Relaxed structures from a DFT study of an N vacancy near the interface of SiO2 on Si3N4

They can include metastable forms and reference structures, such as a clean host or a free molecule. Learned potentials proposed many of the starting structures, and made any amorphous part.

A periodic cell (H11N80O75Si97, charge -3), relaxed in r2SCAN:
263
Lattice="11.3 0 0 0 11.3 0 0.0291 0.0511 25.4063" pbc="T T T"
O 6.296 10.083 0.094
Si 6.878 8.57 0.21
N 1.769 6.426 0.316
Si 3.221 9.66 0.297
O 10.522 10.548 0.298
O 8.985 5.897 0.363
N 10.708 7.828 0.404
Si 9.638 2.206 0.676
O 5.015 5.861 0.745
N 4.194 8.29 0.769
O 11.099 2.9 0.872
N 1.684 9.206 0.879
Si 1.168 1.971 1.032
Si 6.145 4.742 1.076
N 3.788 11.071 1.058
N 8.327 3.063 1.295
Si 3.484 3.807 1.326
Si 5.524 10.856 1.257
Si 10.008 6.59 1.421
N 6.292 0.988 1.565
O 2.565 2.506 1.636
N 5.101 3.457 1.674
N 9.269 0.814 1.791
N 6.65 7.892 1.774
Si 10.638 11.081 1.873
N 11.193 5.469 1.988
Si 1.516 6.096 1.954
Si 7.786 1.55 2.064
N 0.683 0.84 2.178
N 2.719 4.959 2.306
Si 5.047 8.327 2.332
N 7.121 5.236 2.425
Si 1.324 9.115 2.599
Si 5.517 2.096 2.689
N 5.229 9.962 2.749
Si 8.044 3.846 2.821
N 10.998 9.716 2.829
N 9.163 7.092 2.894
Si 3.772 10.912 2.859
Si 7.411 6.889 2.952
H 10.272 9.026 2.989
N 1.51 7.465 3.085
N 7.074 2.488 3.391
H 3.691 6.734 3.401
N 4.341 1.126 3.527
Si 10.985 4.599 3.475
N 2.396 10.115 3.516
N 4.416 7.4 3.624
N 0.888 3.406 3.698
Si 0.701 1.68 3.798
N 9.486 3.835 3.761
Si 2.427 4.219 3.829
H 9.747 1.94 4.114
N 10.449 1.272 4.398
N 6.828 7.38 4.54
N 3.637 3.439 4.639
N 11.183 5.976 4.633
Si 9.693 6.734 4.558
N 1.963 1.116 4.81
Si 1.423 6.814 4.773
Si 3.542 1.812 4.921
N 2.445 5.521 4.855
N 8.477 5.579 5.132
Si 5.233 7.166 5.131
Si 1.891 10.706 5.11
H 7.408 2.47 5.274
Si 9.038 4.034 5.505
N 0.305 10.447 5.658
Si 10.258 0.369 5.791
N 9.269 7.838 5.817
Si 7.792 6.883 5.901
N 8.076 2.725 6.005
N 4.918 5.66 5.954
Si 3.446 4.717 6.093
N 1.86 7.707 6.194
N 3.084 10.179 6.251
N 8.885 10.754 6.276
H 10.939 4.924 6.408
N 4.164 1.558 6.496
N 5.052 8.279 6.486
H 5.538 10.678 6.514
N 10.21 4.278 6.683
Si 3.354 8.539 6.783
Si 9.265 9.152 6.883
Si 4.275 11.223 7.007
N 10.734 0.921 7.302
N 2.22 5.196 7.441
Si 5.801 5.312 7.407
N 7.018 6.604 7.372
Si 0.332 10.687 7.369
Si 4.351 3.035 7.474
Si 7.425 2.537 7.613
N 6.068 3.599 7.633
N 7.672 9.211 7.706
Si 1.824 6.805 7.759
Si 6.315 8.174 7.795
Si 7.917 10.96 7.777
N 10.733 9.333 7.945
N 6.758 0.953 7.97
N 1.606 0.234 8.12
Si 10.279 3.803 8.3
N 3.159 7.738 8.319
N 0.61 3.173 8.36
Si 0.522 1.513 8.469
N 8.912 2.765 8.565
Si 2.021 4.059 8.706
N 4.178 11.078 8.733
N 4.909 5.596 8.832
N 3.365 3.049 8.911
N 0.588 7.027 8.979
N 8.86 11.197 9.191
Si 0.225 8.677 9.311
Si 5.616 0.592 9.376
Si 4.293 7.057 9.442
N 5.616 8.172 9.373
H 5.161 4.914 9.538
Si 2.565 11.084 9.45
Si 9.355 1.492 9.638
N 10.256 4.899 9.619
N 1.666 9.629 9.861
N 11.02 1.266 9.997
H 9.367 4.992 10.089
N 1.739 4.872 10.222
Si 0.287 5.792 10.222
N 6.473 10.652 10.219
N 5.251 1.841 10.338
Si 3.682 2.306 10.497
N 2.263 1.162 10.571
Si 5.808 9.188 10.732
Si 8.018 11.162 10.679
N 10.889 8.761 10.914
N 8.415 1.552 11.046
N 3.861 6.596 11.067
H 8.807 7.101 11.093
Si 0.648 0.914 11.373
Si 2.956 5.093 11.406
Si 1.174 9.286 11.462
N 4.348 9.324 11.624
N 3.627 3.542 11.784
Si 9.997 7.596 11.8
N 11.2 6.316 11.863
O 6.891 8.721 11.906
Si 3.77 7.861 12.284
N 1.026 10.743 12.291
N 8.587 10.693 12.258
N 2.015 8.112 12.449
Si 4.218 10.972 12.527
Si 9.017 1.092 12.553
N 10.736 1.544 12.646
O 2.274 5.499 12.84
O 5.455 4.909 13.007
Si 1.186 6.679 12.961
Si 7.237 9.923 12.984
N 5.931 11.024 13.129
Si 4.499 3.588 13.29
N 9.647 8.153 13.382
O 5.472 2.376 13.724
H 10.268 8.909 13.66
O 7.991 1.524 13.773
N 4.719 7.405 13.78
Si 5.924 6.141 13.939
O 7.458 6.755 13.902
O 3.264 10.378 13.924
Si 1.66 10.621 13.868
Si 6.41 1.106 14.006
Si 0.128 1.847 14.142
O 1.083 3.147 14.26
Si 8.387 7.969 14.51
O 1.099 0.637 14.613
O 0.918 6.852 14.576
N 7.448 9.4 14.631
O 3.547 3.76 14.671
O 0.918 9.45 14.728
O 10.254 2.028 15.23
Si 4.604 8.331 15.274
Si 2.186 3.34 15.441
O 6.074 5.322 15.352
Si 1.46 8.115 15.448
O 6.214 0.47 15.527
Si 6.139 10.107 15.623
O 3.049 8.18 15.724
O 9.073 7.81 15.984
O 2.368 1.949 16.328
O 1.478 4.423 16.494
O 5.458 7.489 16.465
Si 10.228 1.925 16.819
Si 6.2 6.083 16.754
O 10.373 5.762 16.85
O 0.864 8.127 16.96
O 8.735 1.482 17.196
Si 9.211 6.816 17.237
O 0.067 0.918 17.347
O 6.231 9.97 17.298
Si 1.677 0.886 17.386
Si 0.133 4.669 17.395
O 7.709 6.193 17.381
O 10.552 3.328 17.525
O 1.969 10.554 17.467
O 5.409 5.141 17.777
Si 1.242 9.223 18.098
O 4.684 2.76 18.351
O 7.277 3.257 18.548
Si 7.961 1.784 18.565
Si 5.858 10.759 18.641
Si 5.789 3.896 18.704
O 9.631 7.511 18.666
O 11.114 9.684 18.732
O 4.384 0.124 18.77
O 6.81 0.73 18.827
O 2.263 1.51 18.776
O 0.503 5.096 18.905
Si 3.838 1.609 19.12
O 2.122 8.414 19.23
Si 9.982 8.843 19.527
O 9.048 1.523 19.734
O 8.582 9.611 19.773
O 6.043 9.833 19.979
O 5.739 4.559 20.178
O 3.844 6.525 20.19
Si 0.727 4.952 20.489
Si 2.521 7.442 20.477
O 3.952 2.102 20.659
O 1.846 3.793 20.683
O 1.324 6.413 20.921
Si 7.394 9.828 20.87
O 10.607 8.722 21.037
Si 4.846 5.573 21.063
Si 8.983 0.977 21.255
O 10.661 4.519 21.309
Si 3.134 3.222 21.483
O 7.694 11.3 21.538
O 10.269 0.052 21.587
O 2.911 8.4 21.735
O 5.815 6.501 21.938
O 3.984 4.523 21.957
O 7.318 8.664 21.999
O 8.962 2.384 22.066
Si 10.855 9.937 22.114
O 1.14 10.224 22.329
Si 10.06 3.516 22.478
O 2.663 2.42 22.777
Si 6.835 7.353 22.853
O 11.3 2.62 22.973
Si 2.192 9.162 22.956
O 8.107 6.42 23.248
O 10.144 9.446 23.471
Si 1.418 2.886 23.668
O 9.376 4.299 23.72
O 1.447 4.568 23.715
O 1.258 8.119 23.776
O 3.667 6.491 23.974
O 3.22 9.784 24.047
Si 8.346 5.325 24.442
N 6.118 7.728 24.353
Si 2.525 5.459 24.569
H 9.512 1.785 24.707
O 1.525 1.813 24.874
O 6.939 4.707 24.998
Si 4.711 7.103 25.097
Si 9.967 9.235 25.065
O 3.338 4.195 25.17
O 8.439 8.857 25.276
Si 1.065 7.951 25.375

A periodic cell (H11N80O75Si97, charge -2, net moment 1 μB), relaxed in r2SCAN:
263
Lattice="11.3 0 0 0 11.3 0 0.0291 0.0511 25.4063" pbc="T T T"
O 6.319 10.116 0.114
Si 6.894 8.598 0.224
N 1.803 6.448 0.328
Si 3.236 9.702 0.306
O 10.534 10.566 0.307
O 8.996 5.914 0.368
N 10.733 7.843 0.404
Si 9.656 2.227 0.682
O 5.021 5.894 0.772
N 4.21 8.333 0.788
O 11.117 2.918 0.894
N 1.698 9.235 0.876
Si 1.185 1.987 1.042
Si 6.15 4.772 1.088
N 3.804 11.115 1.074
N 8.34 3.083 1.295
Si 3.499 3.816 1.331
Si 5.538 10.887 1.271
Si 10.029 6.604 1.412
N 6.302 1.016 1.593
O 2.584 2.516 1.65
N 5.113 3.486 1.709
N 9.287 0.838 1.808
N 6.661 7.93 1.796
Si 10.652 11.101 1.879
N 11.216 5.482 1.986
Si 1.54 6.109 1.958
Si 7.804 1.576 2.073
N 0.702 0.857 2.195
N 2.736 4.958 2.325
N 7.137 5.261 2.427
Si 5.06 8.372 2.352
Si 1.336 9.144 2.587
Si 5.54 2.125 2.716
Si 8.065 3.873 2.817
N 11.011 9.736 2.838
N 5.239 10.009 2.773
N 9.181 7.108 2.887
Si 3.787 10.97 2.876
Si 7.426 6.91 2.952
H 10.289 9.036 2.971
N 1.514 7.493 3.08
N 7.098 2.52 3.404
H 3.681 6.801 3.43
Si 11.009 4.597 3.462
N 2.409 10.147 3.501
N 4.349 1.194 3.592
N 4.431 7.439 3.648
N 0.913 3.412 3.719
N 9.518 3.829 3.747
Si 0.736 1.684 3.819
Si 2.433 4.234 3.853
H 9.771 1.908 4.128
N 10.489 1.266 4.429
Si 9.7 6.716 4.532
N 11.195 5.971 4.629
N 6.849 7.394 4.553
N 3.561 3.47 4.83
N 2.475 5.589 4.817
Si 1.413 6.848 4.753
N 1.991 1.121 4.857
Si 3.564 1.828 5.045
N 8.46 5.56 5.079
Si 5.259 7.179 5.139
Si 1.91 10.701 5.094
H 7.485 2.408 5.237
Si 9.05 4.031 5.48
N 0.344 10.422 5.669
Si 10.304 0.326 5.794
N 9.3 7.783 5.828
Si 7.811 6.855 5.899
N 8.143 2.68 5.973
N 4.928 5.653 5.969
Si 3.422 4.801 6.063
N 1.853 7.708 6.197
N 3.091 10.137 6.217
H 5.577 10.684 6.298
N 8.948 10.684 6.272
H 10.82 5.064 6.46
N 5.075 8.269 6.515
N 4.197 1.53 6.617
N 10.133 4.365 6.716
Si 3.366 8.515 6.78
Si 9.325 9.088 6.889
Si 4.328 11.135 6.91
N 10.752 0.862 7.327
N 2.23 5.183 7.392
Si 5.83 5.26 7.391
N 7.036 6.568 7.37
Si 0.383 10.658 7.384
Si 7.506 2.482 7.571
N 6.156 3.567 7.619
Si 1.815 6.794 7.737
N 7.726 9.164 7.738
Si 6.35 8.141 7.81
Si 8.029 10.903 7.768
N 6.845 0.859 7.87
Si 4.588 2.733 7.93
N 10.78 9.297 7.943
N 1.641 0.225 8.161
N 0.555 3.166 8.282
Si 10.238 3.802 8.296
N 3.167 7.691 8.305
Si 0.523 1.5 8.47
N 8.944 2.699 8.562
Si 1.918 4.08 8.647
N 4.267 10.835 8.617
N 4.939 5.544 8.818
N 3.203 3.086 8.896
N 0.573 6.975 8.952
Si 5.665 0.447 9.159
N 8.894 11.169 9.237
Si 0.252 8.632 9.311
Si 4.306 7.006 9.403
N 5.624 8.142 9.398
Si 2.656 10.962 9.414
N 5.134 1.952 9.586
N 10.194 4.897 9.622
H 5.298 4.97 9.574
Si 9.417 1.473 9.693
N 1.704 9.553 9.862
N 11.104 1.316 10.047
N 1.673 4.847 10.186
H 9.389 4.788 10.222
Si 0.233 5.772 10.218
N 6.413 10.699 10.27
Si 3.619 2.27 10.367
N 2.598 0.902 10.635
Si 5.793 9.183 10.734
Si 7.995 11.182 10.686
N 10.889 8.732 10.896
N 8.348 1.568 11.026
N 3.847 6.506 11.003
H 8.791 7.092 11.065
Si 2.92 5.021 11.329
Si 0.748 1.097 11.501
Si 1.15 9.307 11.464
N 3.656 3.475 11.69
N 4.314 9.23 11.675
Si 9.977 7.586 11.778
N 11.168 6.293 11.862
O 6.875 8.721 11.902
Si 3.731 7.688 12.255
N 8.519 10.734 12.277
N 0.904 10.768 12.273
N 2.013 8.081 12.427
Si 8.884 1.151 12.587
N 10.496 1.622 12.729
O 2.266 5.464 12.772
Si 1.169 6.649 12.94
O 5.512 4.748 12.994
Si 7.248 9.898 12.993
N 5.859 10.97 13.093
Si 4.37 10.148 13.161
Si 4.419 3.541 13.266
N 9.601 8.178 13.345
H 10.172 8.984 13.583
O 5.211 2.197 13.667
N 4.728 7.215 13.701
O 7.785 1.543 13.768
Si 1.489 10.793 13.844
O 3.124 11 13.767
Si 5.961 6.001 13.92
O 7.464 6.702 13.886
Si 6.259 1.051 14.033
Si 11.252 1.971 14.153
O 1.041 3.172 14.227
Si 8.376 7.927 14.501
O 3.484 3.79 14.627
O 0.924 6.861 14.551
N 7.42 9.368 14.635
O 0.79 0.665 14.674
O 1.038 9.484 14.677
Si 4.624 8.29 15.102
O 10.181 2.31 15.318
O 6.121 5.212 15.344
Si 2.131 3.33 15.416
Si 1.5 8.129 15.404
O 6.11 0.388 15.532
O 3.093 8.162 15.635
Si 6.154 10.033 15.716
O 9.074 7.787 15.962
O 2.356 1.911 16.244
O 5.522 7.464 16.304
O 1.436 4.372 16.515
Si 6.216 6.057 16.709
Si 10.196 2.018 16.883
O 10.375 5.756 16.858
O 0.905 8.155 16.912
O 8.711 1.514 17.224
Si 9.211 6.808 17.237
O 0.038 0.972 17.324
Si 1.647 0.909 17.352
O 7.711 6.181 17.36
O 6.228 9.932 17.366
O 1.94 10.581 17.445
Si 0.124 4.677 17.453
O 10.531 3.358 17.711
O 5.39 5.179 17.76
Si 1.229 9.241 18.079
O 4.668 2.789 18.327
Si 7.933 1.813 18.591
O 7.249 3.284 18.559
O 2.249 1.557 18.722
Si 5.764 3.932 18.697
O 9.611 7.527 18.656
O 11.087 9.687 18.69
Si 5.835 10.774 18.689
O 4.361 0.144 18.768
O 6.785 0.748 18.825
O 0.537 5.189 18.924
Si 3.817 1.641 19.097
O 2.098 8.439 19.225
Si 9.967 8.862 19.52
O 9.016 1.545 19.757
O 8.562 9.622 19.781
O 6.023 9.868 20.031
O 5.712 4.599 20.166
O 3.836 6.568 20.195
Si 0.731 5.001 20.512
Si 2.515 7.485 20.485
O 3.929 2.133 20.635
O 1.836 3.828 20.691
Si 7.393 9.849 20.899
O 1.33 6.457 20.964
O 10.613 8.757 21.022
Si 4.834 5.611 21.068
Si 8.979 1.001 21.277
O 10.662 4.555 21.321
Si 3.128 3.252 21.479
O 10.27 0.077 21.592
O 7.697 11.319 21.565
O 2.921 8.455 21.729
O 5.81 6.528 21.948
O 3.978 4.552 21.958
O 7.327 8.681 22.02
O 8.969 2.409 22.084
Si 10.859 9.961 22.115
O 1.141 10.254 22.343
Si 10.068 3.544 22.487
O 2.67 2.443 22.775
Si 6.836 7.37 22.866
O 11.31 2.65 22.982
Si 2.206 9.201 22.962
O 8.105 6.432 23.256
O 10.153 9.459 23.473
Si 1.431 2.907 23.672
O 9.384 4.317 23.736
O 1.467 4.589 23.732
O 1.288 8.14 23.78
O 3.691 6.516 23.988
O 3.234 9.824 24.056
Si 8.348 5.341 24.449
N 6.131 7.754 24.373
Si 2.552 5.478 24.574
H 9.539 1.798 24.716
O 1.54 1.838 24.884
O 6.939 4.73 25.013
Si 4.723 7.135 25.118
Si 9.984 9.252 25.068
O 3.367 4.213 25.179
O 8.459 8.872 25.3
Si 1.091 7.97 25.375

A periodic cell (H11N80O75Si97, charge +1), relaxed in r2SCAN:
263
Lattice="11.3 0 0 0 11.3 0 0.0291 0.0511 25.4063" pbc="T T T"
O 6.312 10.146 0.11
Si 6.878 8.623 0.215
N 1.812 6.488 0.322
Si 3.221 9.748 0.285
O 10.507 10.588 0.329
O 8.982 5.933 0.37
N 10.732 7.875 0.417
Si 9.656 2.257 0.686
O 4.989 5.937 0.79
N 4.194 8.379 0.787
O 11.106 2.956 0.938
N 1.685 9.281 0.867
Si 1.172 2.018 1.05
Si 6.125 4.816 1.081
N 3.792 11.159 1.069
N 8.322 3.101 1.274
Si 3.492 3.837 1.3
Si 5.528 10.921 1.256
Si 10.024 6.627 1.391
N 6.288 1.047 1.596
O 2.576 2.544 1.66
N 5.098 3.522 1.714
N 6.643 7.968 1.806
N 9.291 0.88 1.851
Si 1.544 6.142 1.939
Si 10.639 11.126 1.885
N 11.223 5.515 1.972
Si 7.795 1.601 2.062
N 0.694 0.886 2.217
N 2.737 4.976 2.316
Si 5.044 8.421 2.341
N 7.123 5.288 2.426
Si 1.326 9.194 2.565
Si 5.538 2.165 2.702
Si 8.057 3.899 2.783
N 5.225 10.058 2.776
Si 7.418 6.934 2.926
N 9.173 7.113 2.889
H 10.295 9.056 2.947
N 11.007 9.778 2.873
Si 3.778 11.022 2.859
N 1.498 7.544 3.064
N 7.093 2.554 3.4
Si 11.009 4.61 3.415
H 3.669 6.855 3.427
N 2.41 10.184 3.503
N 4.33 1.264 3.608
N 0.911 3.428 3.722
N 9.525 3.841 3.705
N 4.423 7.485 3.657
Si 0.737 1.702 3.821
Si 2.413 4.245 3.823
H 9.731 1.743 4.081
N 10.523 1.292 4.507
Si 9.695 6.713 4.515
N 11.191 5.981 4.619
N 6.859 7.364 4.566
N 2.432 5.655 4.73
Si 1.364 6.908 4.703
N 1.991 1.146 4.894
N 3.481 3.527 4.955
Si 3.554 1.867 5.066
H 7.494 2.445 5.142
N 8.497 5.537 5.122
Si 5.265 7.213 5.122
Si 1.93 10.719 5.084
Si 9.101 4.001 5.427
N 0.407 10.428 5.749
Si 10.379 0.318 5.843
N 9.309 7.774 5.836
N 8.132 2.689 5.917
Si 3.331 4.966 5.944
Si 7.826 6.828 5.899
N 4.865 5.693 6.015
H 5.58 10.726 6.125
N 1.873 7.663 6.21
N 3.065 10.134 6.259
N 9.014 10.687 6.292
H 10.954 4.919 6.356
N 5.092 8.3 6.507
N 4.197 1.53 6.648
N 10.258 4.235 6.638
Si 3.374 8.499 6.777
Si 4.363 11.112 6.833
Si 9.37 9.077 6.881
N 10.833 0.838 7.399
N 2.326 5.085 7.396
Si 5.808 5.268 7.395
N 7.029 6.541 7.368
Si 7.476 2.485 7.468
N 6.065 3.541 7.529
Si 0.481 10.656 7.462
Si 1.861 6.735 7.727
N 7.755 9.157 7.733
Si 8.056 10.887 7.729
N 6.862 0.839 7.791
Si 6.372 8.133 7.777
Si 4.687 2.551 8.031
N 10.825 9.297 7.967
Si 10.268 3.795 8.252
N 3.203 7.638 8.295
N 1.687 0.242 8.422
N 0.582 3.132 8.403
N 8.893 2.753 8.507
N 4.354 10.79 8.54
Si 0.531 1.48 8.568
Si 1.999 3.996 8.688
N 4.925 5.477 8.849
N 0.611 6.928 8.931
N 3.254 2.916 8.966
Si 5.741 0.384 9.095
N 8.87 11.222 9.235
Si 0.289 8.575 9.285
Si 4.33 6.976 9.411
N 5.664 8.079 9.359
Si 2.844 10.824 9.479
N 5.319 1.923 9.586
N 10.234 4.851 9.605
H 5.376 4.964 9.601
Si 9.267 1.558 9.656
N 1.781 9.472 9.877
H 9.321 5.082 9.973
N 10.976 1.347 10.131
N 1.738 4.84 10.172
Si 0.269 5.738 10.205
N 6.439 10.632 10.205
Si 3.858 2.221 10.467
Si 5.796 9.126 10.663
Si 7.968 11.172 10.678
N 3.371 0.538 10.926
N 10.891 8.72 10.866
N 8.256 1.592 11.029
N 3.874 6.551 11.034
H 8.788 7.089 11.052
Si 2.966 5.053 11.329
Si 1.146 9.238 11.431
N 4.271 9.273 11.507
Si 11.179 0.717 11.635
N 3.674 3.469 11.701
N 11.188 6.299 11.834
Si 9.967 7.576 11.783
O 6.794 8.722 11.9
N 0.808 10.762 12.218
Si 4.098 10.843 12.233
Si 3.732 7.791 12.259
N 8.381 10.772 12.308
N 2.003 8.108 12.441
Si 8.622 1.183 12.635
N 10.311 1.542 12.832
O 2.271 5.466 12.757
Si 1.172 6.645 12.94
N 5.679 11.107 12.914
O 5.366 4.864 13.023
Si 7.024 9.95 12.97
Si 4.322 3.635 13.338
N 9.557 8.195 13.329
O 3.074 10.809 13.543
O 5.053 2.262 13.716
N 4.667 7.38 13.735
H 10.219 8.89 13.662
O 7.594 1.611 13.805
O 7.386 6.779 13.818
Si 1.469 10.737 13.814
Si 5.887 6.115 13.926
Si 6.055 1.071 14.019
Si 11.174 1.94 14.245
O 0.942 3.144 14.189
O 0.868 6.855 14.531
Si 8.281 8.001 14.465
O 0.788 0.648 14.584
O 3.346 3.865 14.65
N 7.259 9.427 14.59
O 0.933 9.463 14.619
O 10.069 2.241 15.34
O 6.073 5.303 15.322
Si 4.535 8.251 15.272
Si 2.006 3.358 15.436
Si 1.384 8.126 15.42
O 5.893 0.363 15.466
O 2.972 8.196 15.634
Si 5.982 10.03 15.712
O 8.941 7.847 15.936
O 2.234 1.932 16.229
O 5.386 7.433 16.427
O 1.28 4.397 16.48
O 10.28 5.817 16.833
Si 6.154 6.037 16.755
Si 10.084 2.014 16.937
O 0.778 8.197 16.904
O 8.61 1.484 17.239
Si 9.124 6.876 17.231
O 11.266 1 17.327
O 6.097 9.953 17.346
Si 1.574 0.927 17.383
O 7.639 6.219 17.378
O 1.863 10.599 17.409
Si 11.29 4.717 17.458
O 10.386 3.399 17.678
O 5.327 5.1 17.729
Si 1.157 9.268 18.088
O 4.611 2.749 18.333
Si 7.847 1.788 18.624
O 7.186 3.266 18.584
O 9.546 7.596 18.629
O 2.184 1.573 18.732
Si 5.696 3.895 18.723
O 11.032 9.738 18.702
Si 5.739 10.759 18.714
O 4.263 0.119 18.808
O 6.689 0.732 18.832
O 0.437 5.195 18.919
Si 3.752 1.629 19.133
O 2.05 8.449 19.189
Si 9.905 8.911 19.531
O 8.953 1.526 19.76
O 8.503 9.667 19.781
O 5.964 9.843 20.035
O 5.642 4.61 20.162
O 3.797 6.597 20.184
Si 0.673 5.023 20.511
Si 2.472 7.508 20.47
O 3.869 2.151 20.652
O 1.785 3.854 20.676
O 1.28 6.482 20.934
Si 7.334 9.867 20.909
O 10.559 8.786 21.024
Si 4.784 5.637 21.07
Si 8.916 1.012 21.296
O 10.613 4.577 21.328
Si 3.071 3.284 21.483
O 10.208 0.096 21.613
O 7.625 11.339 21.575
O 2.874 8.49 21.703
O 5.776 6.54 21.948
O 3.915 4.589 21.961
O 7.295 8.697 22.024
O 8.918 2.431 22.081
Si 10.817 9.986 22.12
O 1.099 10.286 22.338
Si 10.019 3.56 22.488
O 2.619 2.474 22.78
Si 6.806 7.383 22.86
Si 2.176 9.239 22.944
O 11.261 2.671 22.993
O 8.08 6.452 23.256
O 10.129 9.477 23.486
Si 1.381 2.934 23.675
O 1.425 4.617 23.75
O 9.348 4.323 23.752
O 1.273 8.17 23.774
O 3.676 6.548 23.98
O 3.211 9.859 24.042
Si 8.324 5.364 24.445
N 6.114 7.775 24.377
Si 2.537 5.505 24.553
H 9.57 1.791 24.733
O 1.503 1.868 24.894
O 6.91 4.768 25.02
Si 4.699 7.169 25.114
Si 9.966 9.274 25.074
O 3.359 4.24 25.158
O 8.45 8.881 25.334
Si 1.085 8.004 25.365
